Relaxed structures: Pm-3m FeNi3(110) on Fm-3m HfO2(110)

1 cell of FeNi3(110) on 1 of HfO2(110), with [001] along [1-10]; the film is strained by +1.7% and +1.7% in the plane and −1.8% along its normal. The learned potential PET-MAD placed the film on the substrate, for up to three pairs of terminations. DFT then relaxed up to 6 Å on each side of the interface, with the rest of the substrate held and the rest of the film rigid, and the same atoms of each slab alone.

The interface (5 Fe, 11 Hf, 15 Ni and 22 O atoms), relaxed in r2SCAN+rVV10:
53
Lattice="3.5624 0 0 0 5.0379 0 0 0 44.8" pbc="T T F"
O 1.782 1.212 7.047
O 1.782 3.824 7.044
Hf 0.001 5.034 7.302
Hf 1.783 2.517 8.699
O 0.001 1.262 8.871
O 0.002 3.763 8.87
Hf 3.561 0 10.723
O 1.782 1.262 10.652
O 1.782 3.783 10.651
O 0 1.26 12.437
Hf 1.781 2.519 12.437
O 0 3.779 12.437
Hf 0 0 14.218
O 1.781 1.26 14.218
O 1.781 3.779 14.218
O 0 1.26 15.999
Hf 1.781 2.519 15.999
O 0 3.779 15.999
Hf 0 0 17.78
O 1.781 1.26 17.78
O 1.781 3.779 17.78
O 0 1.26 19.562
Hf 1.781 2.519 19.562
O 0 3.779 19.562
Hf 0 0.025 21.328
O 1.781 3.929 21.349
O 1.781 1.411 21.361
O 3.562 1.146 23.145
O 0 3.658 23.132
Hf 1.781 2.519 23.194
Hf 0.002 5.008 24.843
O 1.782 3.925 24.876
O 1.78 1.379 24.951
Fe 1.785 1.654 26.848
Ni 1.786 4.106 26.879
Ni 0.004 0.373 27.922
Ni 0.005 2.861 27.994
Ni 1.786 1.61 29.226
Fe 1.786 4.142 29.206
Ni 0.005 0.36 30.443
Ni 0.005 2.875 30.455
Fe 1.786 1.623 31.669
Ni 1.786 4.145 31.671
Ni 0.005 0.368 32.9
Ni 0.005 2.887 32.9
Ni 1.786 1.628 34.117
Fe 1.786 4.147 34.117
Ni 0.005 0.368 35.333
Ni 0.005 2.887 35.333
Fe 1.786 1.628 36.55
Ni 1.786 4.147 36.55
Ni 0.005 0.368 37.767
Ni 0.005 2.887 37.767

The strained slab of Pm-3m FeNi3(110) alone (5 Fe and 15 Ni atoms), relaxed in r2SCAN+rVV10:
20
Lattice="3.5624 0 0 0 5.0379 0 0 0 24" pbc="T T F"
Fe 1.79 1.643 6.585
Ni 1.79 4.162 6.62
Ni 0.009 0.394 7.661
Ni 0.009 2.891 7.661
Ni 1.789 1.643 8.93
Fe 1.789 4.162 8.941
Ni 0.008 0.388 10.157
Ni 0.008 2.9 10.157
Fe 1.789 1.644 11.382
Ni 1.789 4.163 11.381
Ni 0.008 0.385 12.608
Ni 0.008 2.904 12.608
Ni 1.789 1.645 13.825
Fe 1.789 4.164 13.825
Ni 0.008 0.385 15.041
Ni 0.008 2.904 15.041
Fe 1.789 1.645 16.258
Ni 1.789 4.164 16.258
Ni 0.008 0.385 17.475
Ni 0.008 2.904 17.475

The strained slab of Pm-3m FeNi3(110) alone (5 Fe and 15 Ni atoms), relaxed in r2SCAN+rVV10:
20
Lattice="3.5624 0 0 0 5.0379 0 0 0 24" pbc="T T F"
Ni 1.78 1.233 6.587
Ni 1.78 3.776 6.587
Ni 3.561 2.505 7.705
Fe 3.561 5.024 7.669
Ni 1.78 1.245 8.948
Ni 1.78 3.764 8.948
Fe 3.561 2.505 10.152
Ni 3.561 5.024 10.164
Ni 1.78 1.248 11.382
Ni 1.78 3.763 11.382
Ni 3.561 2.506 12.608
Fe 3.561 5.025 12.608
Ni 1.78 1.246 13.825
Ni 1.78 3.765 13.825
Fe 3.561 2.506 15.041
Ni 3.561 5.025 15.041
Ni 1.78 1.246 16.258
Ni 1.78 3.765 16.258
Ni 3.561 2.506 17.475
Fe 3.561 5.025 17.475
